Relaxed point defects in SrIn2O4 (Pnma)

Each is one defect in a periodic cell, named by the atoms that it adds and removes. Nearby atoms may have rearranged, and its site needn't be the most stable one. Unless it was free, the lattice is the bulk crystal's, which may come from another functional.

Y in place of one Sr atom (In48O96Sr23Y, charge +1), relaxed in r2SCAN:
168
Lattice="-9.8514 -9.8275 0 9.8514 -9.8275 0 0 -9.8275 11.5309" pbc="T T T"
O 1.187 -13.924 0.238
O 1.185 -10.645 0.241
O 1.185 -7.372 0.241
O 1.187 -4.094 0.238
O 1.261 -17.279 0.319
O -8.59 -10.566 0.319
O -5.723 -13.922 0.859
O 4.128 -13.924 0.859
O -5.826 -10.564 0.883
O 4.136 -10.646 0.861
O -5.827 -7.454 0.883
O 4.136 -7.371 0.86
In -0.787 -17.203 1.23
In -0.807 -13.918 1.222
In -0.809 -10.645 1.22
In 9.065 -10.643 1.229
In -0.81 -7.373 1.22
In -0.807 -4.099 1.222
In -4.236 -15.563 1.287
In -4.259 -12.283 1.296
In 5.616 -12.282 1.287
In -4.242 -9.009 1.277
In 5.614 -9.009 1.285
In -4.26 -5.734 1.296
Y -7.439 -9.009 1.744
Sr 2.398 -15.526 1.761
Sr -7.453 -12.32 1.761
Sr 2.404 -12.271 1.755
Sr 2.403 -9.008 1.759
Sr 2.404 -5.747 1.755
O -2.869 -17.209 1.931
O -2.892 -13.921 1.921
O 6.96 -13.924 1.921
O -2.919 -10.64 1.926
O 6.983 -10.636 1.931
O -2.92 -7.377 1.926
O -0.06 -18.836 2.446
O -0.223 -15.558 2.497
O -0.231 -12.281 2.504
O -0.237 -9.009 2.506
O -0.231 -5.737 2.503
O -0.223 -2.46 2.497
O 4.689 -15.563 3.249
O -5.162 -12.283 3.249
O -5.329 -9.009 3.171
O -5.149 -15.56 3.257
O 4.702 -12.285 3.257
O 4.704 -9.009 3.257
O 2.047 -20.424 3.704
O 2.047 -17.249 3.704
O -7.82 -13.914 3.837
O 2.031 -13.932 3.837
O 2.032 -10.649 3.839
O 2.033 -7.368 3.839
Sr -2.535 -18.836 4.013
Sr -2.523 -15.559 4.006
Sr 7.33 -15.561 4.004
Sr -2.521 -12.284 4.004
Sr 7.329 -12.286 4.006
Sr -2.505 -9.009 4.009
In 0.681 -22.107 4.463
In 0.694 -18.836 4.477
In -5.728 -17.199 4.538
In 4.108 -17.199 4.525
In 0.681 -15.566 4.462
In -5.73 -13.925 4.538
In 4.121 -13.92 4.539
In 0.682 -12.285 4.48
In -5.743 -10.646 4.525
In 4.123 -10.646 4.537
In 0.687 -9.009 4.483
In 0.682 -5.732 4.48
O -0.784 -20.463 4.882
O -0.784 -17.209 4.882
O -0.798 -13.924 4.901
O 9.053 -13.92 4.901
O -0.799 -10.645 4.909
O -0.799 -7.373 4.909
O -3.732 -20.474 5.524
O -3.732 -17.198 5.524
O 6.099 -17.212 5.497
O -3.74 -13.917 5.521
O 6.111 -13.928 5.521
O -3.752 -10.633 5.496
O 3.713 -18.836 5.984
O -6.121 -15.558 6.006
O 3.717 -15.572 5.991
O -6.134 -12.273 5.991
O 3.731 -12.287 6.005
O 3.733 -9.009 6.004
O 0.797 -22.101 6.602
O 0.803 -18.836 6.609
O -9.06 -15.56 6.624
O 0.797 -15.571 6.602
O 0.791 -12.285 6.624
O 0.789 -9.009 6.632
In -0.689 -23.749 7.043
In -0.686 -20.473 7.038
In -4.131 -18.836 6.993
In 5.717 -18.836 6.981
In -0.686 -17.199 7.037
In -4.131 -15.56 6.991
In 5.718 -15.564 6.982
In -0.689 -13.923 7.044
In -4.134 -12.281 6.982
In 5.721 -12.285 6.99
In -0.686 -10.648 7.053
In -0.686 -7.369 7.053
Sr 2.517 -20.472 7.536
Sr -7.332 -17.197 7.513
Sr 2.517 -17.201 7.536
Sr -7.337 -13.918 7.52
Sr 2.515 -13.927 7.52
Sr 2.519 -10.647 7.513
O -2.038 -22.109 7.682
O -2.035 -18.836 7.677
O -2.038 -15.563 7.683
O 7.808 -15.564 7.685
O -2.044 -12.281 7.685
O -2.04 -9.009 7.688
O -4.707 -20.476 8.277
O 5.142 -20.473 8.264
O -4.707 -17.197 8.277
O 5.142 -17.2 8.264
O -4.707 -13.921 8.274
O 5.144 -13.923 8.274
O 0.23 -27.019 9.045
O 0.221 -23.746 9.02
O 0.218 -20.471 9.017
O 0.218 -17.201 9.016
O 0.222 -13.926 9.019
O 0.23 -10.653 9.045
O 2.889 -22.112 9.608
O -6.971 -18.836 9.591
O 2.888 -18.836 9.61
O -6.969 -15.564 9.618
O 2.888 -15.561 9.608
O 2.883 -12.281 9.618
Sr -2.407 -23.749 9.769
Sr -2.413 -20.472 9.763
Sr 7.444 -20.473 9.77
Sr -2.413 -17.201 9.763
Sr 7.444 -17.2 9.77
Sr -2.407 -13.924 9.769
In 4.238 -23.747 10.249
In -5.633 -20.466 10.248
In 4.242 -20.473 10.25
In -5.633 -17.207 10.247
In 4.242 -17.199 10.25
In 4.238 -13.925 10.249
In 0.812 -25.383 10.309
In 0.795 -22.107 10.301
In -9.049 -18.836 10.299
In 0.794 -18.836 10.305
In 0.795 -15.565 10.301
In 0.812 -12.289 10.309
O -4.158 -22.083 10.699
O 5.728 -22.115 10.674
O -4.151 -18.836 10.677
O 5.727 -18.836 10.672
O -4.158 -15.59 10.699
O 5.728 -15.557 10.674
O -1.162 -25.407 11.289
O -1.202 -22.112 11.285
O -1.208 -18.837 11.287
O 8.674 -18.836 11.292
O -1.202 -15.561 11.285
O -1.161 -12.266 11.288

Y in place of one Sr atom (In24O48Sr11Y, charge +1), loosely relaxed in HSE06:
84
Lattice="0 -9.8275 0 -9.8514 0 0 0 0 -11.5309" pbc="T T T"
O -8.673 -4.094 -11.295
O -8.596 -7.457 -11.201
O -8.596 -0.731 -11.201
O -5.821 -7.457 -10.65
O -5.716 -4.094 -10.676
O -5.822 -0.733 -10.65
In -0.789 -7.377 -10.302
In -0.806 -4.095 -10.306
In -0.789 -0.812 -10.301
In -4.246 -9.008 -10.24
In -4.253 -5.733 -10.224
In -4.253 -2.456 -10.224
Y -7.438 -9.008 -9.782
Sr -7.455 -5.705 -9.77
Sr -7.455 -2.485 -9.769
O -2.9 -7.387 -9.6
O -2.892 -4.094 -9.621
O -2.9 -0.802 -9.6
O -0.075 -9.008 -9.08
O -0.239 -5.734 -9.03
O -0.239 -2.455 -9.03
O -5.344 -9.009 -8.355
O -5.167 -5.735 -8.281
O -5.167 -2.455 -8.282
O -7.807 -7.416 -7.81
O -7.807 -0.771 -7.81
O -7.825 -4.094 -7.675
Sr -2.51 -9.008 -7.497
Sr -2.524 -5.73 -7.516
Sr -2.524 -2.46 -7.516
In -9.157 -9.007 -7.05
In -9.18 -5.732 -7.066
In -9.18 -2.454 -7.067
In -5.742 -7.371 -7.001
In -5.73 -4.095 -6.99
In -5.742 -0.819 -7.001
O -0.779 -7.381 -6.632
O -0.797 -4.094 -6.622
O -0.779 -0.807 -6.632
O -3.756 -7.384 -6.031
O -3.754 -4.095 -6.006
O -3.755 -0.805 -6.03
O -6.123 -9.009 -5.541
O -6.119 -5.74 -5.535
O -6.119 -2.45 -5.535
O -9.048 -9.008 -4.916
O -9.052 -5.745 -4.93
O -9.052 -2.445 -4.931
In -4.132 -9.008 -4.543
In -0.67 -7.37 -4.478
In -4.13 -5.736 -4.543
In -0.679 -4.095 -4.488
In -4.13 -2.454 -4.543
In -0.669 -0.819 -4.478
Sr -7.32 -7.372 -3.997
Sr -7.333 -4.095 -4.011
Sr -7.321 -0.818 -3.997
O -2.024 -9.009 -3.863
O -2.031 -5.739 -3.86
O -2.031 -2.452 -3.86
O -4.694 -7.371 -3.258
O -4.694 -0.819 -3.258
O -4.69 -4.095 -3.245
O -9.607 -7.369 -2.486
O -9.617 -4.095 -2.516
O -9.607 -0.822 -2.485
O -6.958 -9.009 -1.922
O -6.958 -5.739 -1.889
O -6.958 -2.452 -1.889
Sr -2.406 -7.376 -1.76
Sr -2.399 -4.096 -1.757
Sr -2.405 -0.815 -1.76
In -5.614 -7.382 -1.278
In -5.605 -4.095 -1.279
In -5.614 -0.808 -1.278
In -9.042 -9.009 -1.222
In -9.04 -5.729 -1.227
In -9.04 -2.461 -1.227
O -4.138 -9.009 -0.838
O -4.147 -5.762 -0.815
O -4.147 -2.429 -0.815
O -1.175 -9.009 -0.234
O -1.152 -5.752 -0.242
O -1.152 -2.439 -0.242

Y in place of one Sr atom (In24O48Sr11Y, atomic moments summing to 0.7 μB), loosely relaxed in HSE06:
84
Lattice="0 -9.8275 0 -9.8514 0 0 0 0 -11.5309" pbc="T T T"
O -8.672 -4.095 -11.29
O -8.595 -7.458 -11.197
O -8.595 -0.732 -11.197
O -5.824 -7.457 -10.651
O -5.717 -4.094 -10.677
O -5.824 -0.73 -10.651
In -0.79 -7.378 -10.299
In -0.807 -4.096 -10.304
In -0.79 -0.813 -10.299
In -4.241 -9.009 -10.238
In -4.248 -5.735 -10.224
In -4.247 -2.456 -10.224
Y -7.439 -9.008 -9.78
Sr -7.452 -5.706 -9.77
Sr -7.452 -2.484 -9.77
O -2.895 -7.39 -9.589
O -2.889 -4.096 -9.611
O -2.895 -0.803 -9.59
O -0.066 -9.009 -9.081
O -0.237 -5.735 -9.029
O -0.237 -2.457 -9.029
O -5.347 -9.008 -8.357
O -5.165 -5.736 -8.281
O -5.166 -2.454 -8.281
O -7.803 -7.417 -7.818
O -7.802 -0.772 -7.818
O -7.821 -4.094 -7.684
Sr -2.509 -9.008 -7.496
Sr -2.522 -5.73 -7.516
Sr -2.521 -2.46 -7.516
In -9.151 -9.008 -7.051
In -9.174 -5.734 -7.067
In -9.173 -2.454 -7.068
In -5.745 -7.371 -7.003
In -5.731 -4.095 -6.992
In -5.744 -0.819 -7.003
O -0.782 -7.383 -6.631
O -0.798 -4.095 -6.621
O -0.781 -0.806 -6.631
O -3.756 -7.384 -6.036
O -3.753 -4.094 -6.012
O -3.756 -0.804 -6.036
O -6.124 -9.009 -5.536
O -6.119 -5.74 -5.529
O -6.119 -2.451 -5.529
O -9.047 -9.008 -4.916
O -9.052 -5.745 -4.93
O -9.051 -2.445 -4.93
In -4.132 -9.008 -4.541
In -0.675 -7.37 -4.476
In -4.129 -5.735 -4.542
In -0.684 -4.095 -4.485
In -4.128 -2.454 -4.542
In -0.675 -0.819 -4.477
Sr -7.323 -7.371 -3.998
Sr -7.334 -4.095 -4.01
Sr -7.323 -0.818 -3.998
O -2.031 -9.008 -3.855
O -2.036 -5.738 -3.851
O -2.036 -2.451 -3.851
O -4.696 -7.371 -3.258
O -4.696 -0.819 -3.257
O -4.691 -4.095 -3.246
O -9.61 -7.367 -2.487
O -9.619 -4.094 -2.516
O -9.61 -0.821 -2.488
O -6.961 -9.007 -1.932
O -6.961 -5.737 -1.899
O -6.961 -2.45 -1.898
Sr -2.407 -7.376 -1.761
Sr -2.401 -4.096 -1.758
Sr -2.407 -0.816 -1.761
In -5.619 -7.382 -1.279
In -5.609 -4.095 -1.281
In -5.618 -0.807 -1.279
In -9.041 -9.008 -1.225
In -9.04 -5.729 -1.228
In -9.039 -2.46 -1.227
O -4.135 -9.009 -0.837
O -4.145 -5.763 -0.816
O -4.145 -2.43 -0.816
O -1.175 -9.009 -0.24
O -1.154 -5.753 -0.247
O -1.154 -2.438 -0.247

Sb in place of one In atom (In23O48SbSr12, charge +2), loosely relaxed in r2SCAN:
84
Lattice="0 -9.8275 0 -9.8514 0 0 0 0 -11.5309" pbc="T T T"
O -8.655 -7.522 -11.393
O -8.655 -0.669 -11.394
O -8.642 -4.096 -11.298
O -5.739 -7.37 -10.669
O -5.723 -4.096 -10.668
O -5.74 -0.823 -10.669
In -0.808 -7.354 -10.286
In -0.777 -4.097 -10.308
In -0.807 -0.838 -10.287
In -4.26 -9.011 -10.246
In -4.235 -5.727 -10.245
In -4.235 -2.465 -10.244
Sr -7.403 -9.01 -9.692
O -2.878 -7.385 -9.652
Sr -7.425 -5.728 -9.747
Sr -7.426 -2.464 -9.748
O -2.877 -0.807 -9.651
O -2.856 -4.097 -9.63
O -0.21 -9.01 -9.077
O -0.161 -5.74 -9.055
O -0.162 -2.452 -9.055
O -5.134 -9.011 -8.27
O -5.132 -5.734 -8.274
O -5.132 -2.458 -8.273
O -7.808 -7.375 -7.682
O -7.803 -4.096 -7.676
O -7.809 -0.817 -7.682
Sr -2.533 -9.01 -7.528
Sr -2.52 -5.73 -7.518
Sr -2.52 -2.463 -7.518
In -9.17 -9.01 -7.057
In -5.711 -7.368 -6.987
In -9.152 -5.736 -7.038
In -5.708 -4.096 -6.984
In -9.153 -2.455 -7.039
In -5.711 -0.825 -6.987
O -0.791 -7.374 -6.656
O -0.791 -0.817 -6.656
O -0.773 -4.097 -6.627
O -3.723 -7.368 -5.987
O -3.714 -4.096 -5.984
O -3.723 -0.823 -5.987
O -6.117 -9.01 -5.532
O -6.116 -5.731 -5.526
O -6.117 -2.461 -5.525
O -9.08 -9.01 -4.902
O -9.084 -5.764 -4.869
O -9.085 -2.428 -4.869
In -4.133 -9.01 -4.544
In -0.709 -7.388 -4.513
In -4.131 -5.735 -4.53
In -0.706 -4.097 -4.485
In -4.131 -2.457 -4.53
In -0.709 -0.803 -4.513
Sr -7.317 -7.368 -4.052
Sr -7.317 -0.824 -4.053
Sr -7.332 -4.096 -4.021
O -2.037 -9.01 -3.822
O -2.024 -5.763 -3.807
O -2.024 -2.43 -3.807
O -4.749 -7.387 -3.244
O -4.7 -4.097 -3.245
O -4.75 -0.804 -3.244
O -9.639 -4.096 -2.513
O -9.569 -7.52 -2.431
O -9.567 -0.671 -2.431
O -6.985 -5.744 -1.921
O -6.985 -2.449 -1.921
O -7.136 -9.011 -1.845
Sr -2.459 -7.361 -1.78
Sr -2.46 -0.832 -1.78
Sr -2.408 -4.096 -1.746
In -5.624 -7.347 -1.267
In -5.615 -4.097 -1.279
In -5.625 -0.846 -1.267
Sb -9.062 -9.008 -1.185
In -9.041 -5.711 -1.24
In -9.041 -2.481 -1.241
O -4.164 -9.011 -0.865
O -4.132 -5.732 -0.855
O -4.132 -2.46 -0.854
O -1.065 -9.011 -0.366
O -1.141 -5.771 -0.259
O -1.141 -2.422 -0.26

Sb in place of one In atom (In23O48SbSr12), loosely relaxed in r2SCAN:
84
Lattice="0 -9.8275 0 -9.8514 0 0 0 0 -11.5309" pbc="T T T"
O -8.665 -7.375 -11.267
O -8.673 -4.094 -11.287
O -8.665 -0.812 -11.267
O -5.716 -7.371 -10.669
O -5.703 -4.095 -10.677
O -5.718 -0.818 -10.669
In -4.244 -9.009 -10.251
In -0.806 -7.365 -10.301
In -0.802 -4.096 -10.295
In -0.806 -0.823 -10.301
In -4.225 -5.73 -10.247
In -4.226 -2.458 -10.247
Sr -7.424 -5.716 -9.799
Sr -7.426 -2.473 -9.798
Sr -7.439 -9.007 -9.727
O -2.89 -7.377 -9.606
O -2.876 -4.095 -9.608
O -2.89 -0.813 -9.605
O -0.279 -9.009 -8.981
O -0.253 -5.734 -9.002
O -0.255 -2.455 -9.002
O -5.145 -9.009 -8.267
O -5.071 -5.715 -8.26
O -5.072 -2.473 -8.259
O -7.72 -7.169 -7.792
O -7.726 -1.014 -7.795
O -7.786 -4.093 -7.704
Sr -2.578 -9.007 -7.533
Sr -2.512 -5.731 -7.526
Sr -2.511 -2.457 -7.526
In -9.128 -5.707 -7.059
In -9.129 -2.481 -7.059
Sb -9.167 -9.008 -7
In -5.719 -7.35 -6.998
In -5.708 -4.095 -6.992
In -5.72 -0.839 -6.999
O -0.762 -7.448 -6.606
O -0.781 -4.095 -6.621
O -0.759 -0.738 -6.609
O -3.725 -7.369 -5.998
O -3.714 -4.094 -5.991
O -3.724 -0.819 -5.999
O -6.129 -9.009 -5.53
O -6.114 -5.723 -5.51
O -6.114 -2.464 -5.51
O -9.072 -5.744 -4.912
O -9.071 -2.444 -4.912
O -9.125 -9.008 -4.799
In -4.141 -9.009 -4.534
In -4.13 -5.729 -4.533
In -0.689 -4.095 -4.479
In -4.13 -2.458 -4.534
In -0.71 -7.359 -4.433
In -0.71 -0.829 -4.433
Sr -7.331 -7.367 -3.994
Sr -7.336 -4.093 -4
Sr -7.331 -0.822 -3.995
O -2.063 -9.009 -3.814
O -2.043 -5.727 -3.829
O -2.044 -2.461 -3.83
O -4.72 -7.368 -3.256
O -4.707 -4.094 -3.251
O -4.721 -0.821 -3.256
O -9.639 -7.363 -2.477
O -9.63 -4.095 -2.507
O -9.642 -0.826 -2.475
O -6.973 -9.008 -1.919
O -6.972 -5.73 -1.916
O -6.972 -2.457 -1.916
Sr -2.406 -4.094 -1.752
Sr -2.415 -7.372 -1.738
Sr -2.417 -0.817 -1.738
In -5.619 -7.37 -1.278
In -5.611 -4.095 -1.284
In -5.619 -0.817 -1.277
In -9.056 -9.008 -1.205
In -9.059 -5.73 -1.212
In -9.06 -2.458 -1.212
O -4.135 -9.008 -0.862
O -4.13 -5.735 -0.861
O -4.132 -2.454 -0.86
O -1.198 -9.009 -0.23
O -1.199 -5.731 -0.235
O -1.199 -2.458 -0.234

Sb in place of one In atom (In23O48SbSr12, charge +1, atomic moments summing to 0.7 μB), loosely relaxed in r2SCAN:
84
Lattice="0 -9.8275 0 -9.8514 0 0 0 0 -11.5309" pbc="T T T"
O -8.661 -7.503 -11.377
O -8.662 -0.688 -11.378
O -8.645 -4.096 -11.292
O -5.737 -7.369 -10.666
O -5.723 -4.096 -10.666
O -5.737 -0.822 -10.666
In -0.809 -7.356 -10.283
In -0.783 -4.098 -10.306
In -0.81 -0.838 -10.284
In -4.252 -9.011 -10.244
In -4.233 -5.728 -10.243
In -4.233 -2.464 -10.243
Sr -7.429 -5.729 -9.751
Sr -7.428 -2.463 -9.751
Sr -7.406 -9.01 -9.702
O -2.878 -7.383 -9.632
O -2.861 -4.098 -9.616
O -2.878 -0.813 -9.631
O -0.206 -9.011 -9.066
O -0.163 -2.456 -9.05
O -0.161 -5.738 -9.049
O -5.135 -9.011 -8.27
O -5.134 -5.734 -8.273
O -5.134 -2.459 -8.272
O -7.804 -7.375 -7.688
O -7.8 -4.096 -7.685
O -7.804 -0.818 -7.689
Sr -2.53 -9.01 -7.527
Sr -2.52 -5.731 -7.519
Sr -2.52 -2.462 -7.517
In -9.166 -9.01 -7.056
In -5.713 -7.369 -6.989
In -9.15 -5.735 -7.041
In -5.712 -4.097 -6.986
In -9.151 -2.456 -7.042
In -5.714 -0.824 -6.988
O -0.793 -7.374 -6.652
O -0.793 -0.818 -6.651
O -0.778 -4.097 -6.629
O -3.724 -7.369 -5.996
O -3.718 -4.097 -5.994
O -3.725 -0.823 -5.996
O -6.117 -9.011 -5.529
O -6.117 -5.732 -5.524
O -6.117 -2.461 -5.523
O -9.071 -9.01 -4.905
O -9.075 -5.758 -4.878
O -9.075 -2.434 -4.879
In -4.132 -9.01 -4.543
In -0.705 -7.384 -4.508
In -4.13 -5.734 -4.531
In -0.706 -4.096 -4.487
In -4.13 -2.458 -4.531
In -0.706 -0.807 -4.508
Sr -7.317 -7.369 -4.045
Sr -7.334 -4.096 -4.016
Sr -7.317 -0.824 -4.044
O -2.041 -9.009 -3.824
O -2.031 -5.756 -3.811
O -2.03 -2.436 -3.811
O -4.741 -7.384 -3.249
O -4.701 -4.097 -3.247
O -4.741 -0.808 -3.248
O -9.643 -4.095 -2.517
O -9.583 -7.493 -2.444
O -9.584 -0.695 -2.444
O -7.107 -9.007 -1.859
O -6.983 -5.739 -1.927
O -6.983 -2.449 -1.928
Sr -2.453 -7.361 -1.78
Sr -2.409 -4.097 -1.751
Sr -2.452 -0.832 -1.78
In -5.623 -7.352 -1.27
In -5.618 -4.096 -1.28
In -5.623 -0.84 -1.269
Sb -9.061 -9.008 -1.195
In -9.044 -5.709 -1.241
In -9.044 -2.481 -1.242
O -4.148 -9.012 -0.86
O -4.13 -5.733 -0.854
O -4.13 -2.46 -0.854
O -1.077 -9.01 -0.354
O -1.153 -5.764 -0.258
O -1.153 -2.429 -0.258

Sb in place of one In atom (In23O48SbSr12, charge +2), loosely relaxed in HSE06:
84
Lattice="0 -9.8275 0 -9.8514 0 0 0 0 -11.5309" pbc="T T T"
O -8.668 -7.538 -11.396
O -8.667 -0.657 -11.394
O -8.652 -4.096 -11.3
O -5.741 -7.367 -10.674
O -5.721 -4.096 -10.675
O -5.741 -0.825 -10.674
In -0.818 -7.353 -10.286
In -0.777 -4.096 -10.304
In -0.817 -0.839 -10.287
In -4.27 -9.01 -10.248
In -4.243 -5.728 -10.242
In -4.243 -2.465 -10.242
Sr -7.4 -9.009 -9.693
O -2.886 -7.385 -9.662
Sr -7.425 -5.728 -9.749
Sr -7.425 -2.465 -9.748
O -2.887 -0.807 -9.663
O -2.862 -4.096 -9.642
O -0.222 -9.009 -9.084
O -0.17 -5.742 -9.058
O -0.171 -2.45 -9.058
O -5.143 -9.009 -8.268
O -5.141 -5.733 -8.271
O -5.14 -2.458 -8.271
O -7.816 -7.375 -7.675
O -7.811 -4.095 -7.666
O -7.817 -0.817 -7.675
Sr -2.537 -9.01 -7.528
Sr -2.522 -5.73 -7.516
Sr -2.522 -2.462 -7.515
In -9.18 -9.009 -7.064
In -5.716 -7.367 -6.986
In -9.16 -5.736 -7.043
In -5.714 -4.095 -6.981
In -9.16 -2.455 -7.042
In -5.716 -0.824 -6.986
O -0.792 -7.374 -6.65
O -0.773 -4.095 -6.618
O -0.792 -0.817 -6.649
O -3.734 -7.369 -5.987
O -3.724 -4.095 -5.986
O -3.734 -0.822 -5.987
O -6.109 -9.01 -5.529
O -6.108 -5.733 -5.521
O -6.108 -2.459 -5.521
O -9.084 -9.01 -4.915
O -9.084 -5.767 -4.88
O -9.085 -2.427 -4.879
In -4.134 -9.009 -4.54
In -0.701 -7.39 -4.511
In -4.128 -5.735 -4.529
In -0.694 -4.096 -4.481
In -4.128 -2.456 -4.529
In -0.702 -0.803 -4.511
Sr -7.322 -7.374 -4.045
Sr -7.33 -4.095 -4.021
Sr -7.323 -0.818 -4.044
O -2.032 -9.01 -3.839
O -2.015 -5.763 -3.819
O -2.015 -2.432 -3.819
O -4.742 -7.384 -3.243
O -4.689 -4.095 -3.246
O -4.742 -0.807 -3.244
O -9.625 -4.097 -2.511
O -9.561 -7.525 -2.423
O -9.561 -0.672 -2.423
O -6.975 -5.743 -1.906
O -6.975 -2.451 -1.906
O -7.137 -9.009 -1.826
Sr -2.453 -7.364 -1.783
Sr -2.453 -0.83 -1.783
Sr -2.406 -4.096 -1.746
In -5.616 -7.348 -1.267
In -5.601 -4.096 -1.281
In -5.616 -0.844 -1.267
Sb -9.058 -9.012 -1.196
In -9.033 -5.717 -1.244
In -9.034 -2.478 -1.244
O -4.163 -9.009 -0.86
O -4.129 -5.734 -0.847
O -4.13 -2.458 -0.847
O -1.05 -9.01 -0.373
O -1.125 -5.771 -0.261
O -1.125 -2.424 -0.261

Sb in place of one In atom (In23O48SbSr12), loosely relaxed in HSE06:
84
Lattice="0 -9.8275 0 -9.8514 0 0 0 0 -11.5309" pbc="T T T"
O -8.672 -4.096 -11.261
O -8.713 -7.278 -11.201
O -8.715 -0.918 -11.197
O -5.719 -7.377 -10.703
O -5.717 -4.096 -10.689
O -5.717 -0.815 -10.704
In -4.255 -9.009 -10.253
In -0.81 -7.331 -10.266
In -4.248 -5.734 -10.258
In -0.814 -4.095 -10.299
In -4.246 -2.458 -10.259
In -0.81 -0.859 -10.265
Sr -7.455 -9.01 -9.791
Sr -7.433 -5.722 -9.752
Sr -7.43 -2.47 -9.752
O -2.89 -7.374 -9.628
O -2.907 -4.096 -9.617
O -2.89 -0.817 -9.628
O -0.254 -9.009 -9.035
O -0.264 -5.707 -8.983
O -0.267 -2.484 -8.981
O -5.167 -9.01 -8.291
O -5.157 -5.736 -8.286
O -5.157 -2.457 -8.286
O -7.817 -7.373 -7.679
O -7.811 -4.095 -7.665
O -7.817 -0.818 -7.679
Sr -2.518 -9.01 -7.527
Sr -2.51 -5.729 -7.527
Sr -2.509 -2.463 -7.526
In -9.165 -9.01 -7.052
In -5.715 -7.373 -7.001
In -9.163 -5.732 -7.037
In -5.716 -4.096 -6.998
In -9.163 -2.461 -7.037
In -5.715 -0.82 -7.001
O -0.782 -7.377 -6.625
O -0.779 -4.096 -6.596
O -0.781 -0.814 -6.624
O -3.728 -7.373 -6.037
O -3.731 -4.097 -6.031
O -3.728 -0.82 -6.036
O -6.084 -9.01 -5.534
O -6.09 -5.735 -5.532
O -6.089 -2.458 -5.531
O -9.046 -9.009 -4.899
O -9.042 -5.747 -4.897
O -9.042 -2.448 -4.897
In -4.099 -5.725 -4.563
In -4.098 -2.469 -4.562
In -4.107 -9.011 -4.546
In -0.679 -7.371 -4.493
In -0.658 -4.096 -4.468
In -0.678 -0.822 -4.493
Sr -7.287 -7.377 -4.021
Sr -7.313 -4.097 -4.011
Sr -7.287 -0.816 -4.02
O -2.012 -9.01 -3.872
O -2.013 -5.723 -3.869
O -2.013 -2.47 -3.868
O -4.603 -7.344 -3.281
O -4.688 -4.097 -3.27
O -4.601 -0.85 -3.28
O -9.704 -7.382 -2.46
O -9.605 -4.096 -2.491
O -9.704 -0.811 -2.462
O -6.681 -9.01 -2.137
O -6.962 -5.742 -1.921
O -6.962 -2.451 -1.921
Sr -2.406 -7.353 -1.781
Sr -2.404 -4.097 -1.762
Sr -2.406 -0.84 -1.78
In -5.558 -7.381 -1.32
In -5.608 -4.096 -1.297
In -5.558 -0.812 -1.32
Sb -9.084 -9.008 -1.228
In -9.044 -5.715 -1.195
In -9.045 -2.476 -1.195
O -4.129 -5.728 -0.863
O -4.128 -2.464 -0.864
O -4.046 -9.009 -0.839
O -1.074 -9.009 -0.316
O -1.2 -5.725 -0.237
O -1.201 -2.467 -0.237

Sb in place of one In atom (In23O48SbSr12, charge +1, atomic moments summing to 0.7 μB), loosely relaxed in HSE06:
84
Lattice="0 -9.8275 0 -9.8514 0 0 0 0 -11.5309" pbc="T T T"
O -8.674 -7.514 -11.377
O -8.675 -0.68 -11.376
O -8.654 -4.096 -11.292
O -5.738 -7.368 -10.673
O -5.722 -4.095 -10.675
O -5.737 -0.824 -10.673
In -0.818 -7.353 -10.282
In -0.783 -4.096 -10.303
In -0.818 -0.84 -10.283
In -4.261 -9.01 -10.246
In -4.242 -5.729 -10.242
In -4.241 -2.464 -10.242
Sr -7.429 -5.728 -9.754
Sr -7.429 -2.464 -9.753
Sr -7.404 -9.011 -9.702
O -2.887 -7.382 -9.641
O -2.866 -4.098 -9.628
O -2.887 -0.813 -9.641
O -0.22 -9.011 -9.071
O -0.173 -5.739 -9.05
O -0.174 -2.454 -9.05
O -5.145 -9.01 -8.27
O -5.143 -5.733 -8.272
O -5.143 -2.459 -8.272
O -7.812 -7.375 -7.68
O -7.807 -4.096 -7.675
O -7.812 -0.818 -7.68
Sr -2.533 -9.01 -7.524
Sr -2.522 -5.731 -7.515
Sr -2.523 -2.462 -7.514
In -9.176 -9.01 -7.061
In -5.717 -7.368 -6.989
In -9.159 -5.735 -7.044
In -5.717 -4.096 -6.985
In -9.159 -2.457 -7.044
In -5.717 -0.824 -6.989
O -0.794 -7.374 -6.644
O -0.779 -4.096 -6.62
O -0.794 -0.819 -6.643
O -3.735 -7.369 -5.998
O -3.729 -4.096 -5.996
O -3.735 -0.822 -5.998
O -6.108 -9.01 -5.526
O -6.108 -5.733 -5.521
O -6.108 -2.46 -5.521
O -9.073 -9.01 -4.916
O -9.074 -5.76 -4.888
O -9.074 -2.434 -4.888
In -4.128 -9.009 -4.541
In -0.698 -7.385 -4.505
In -4.125 -5.735 -4.531
In -0.695 -4.096 -4.483
In -4.126 -2.457 -4.531
In -0.698 -0.808 -4.504
Sr -7.319 -7.37 -4.041
Sr -7.33 -4.096 -4.018
Sr -7.319 -0.822 -4.041
O -2.033 -9.009 -3.839
O -2.022 -5.755 -3.823
O -2.022 -2.438 -3.823
O -4.731 -7.382 -3.249
O -4.69 -4.096 -3.249
O -4.731 -0.809 -3.249
O -9.629 -4.096 -2.516
O -9.575 -7.496 -2.436
O -9.577 -0.695 -2.437
O -6.973 -5.738 -1.913
O -6.974 -2.45 -1.914
O -7.107 -9.006 -1.843
Sr -2.448 -7.362 -1.782
Sr -2.407 -4.096 -1.751
Sr -2.447 -0.831 -1.782
In -5.615 -7.352 -1.271
In -5.606 -4.096 -1.283
In -5.614 -0.838 -1.272
Sb -9.06 -9.01 -1.199
In -9.037 -5.712 -1.242
In -9.038 -2.48 -1.243
O -4.146 -9.01 -0.854
O -4.128 -5.734 -0.847
O -4.129 -2.459 -0.847
O -1.065 -9.01 -0.358
O -1.139 -5.763 -0.259
O -1.14 -2.431 -0.258
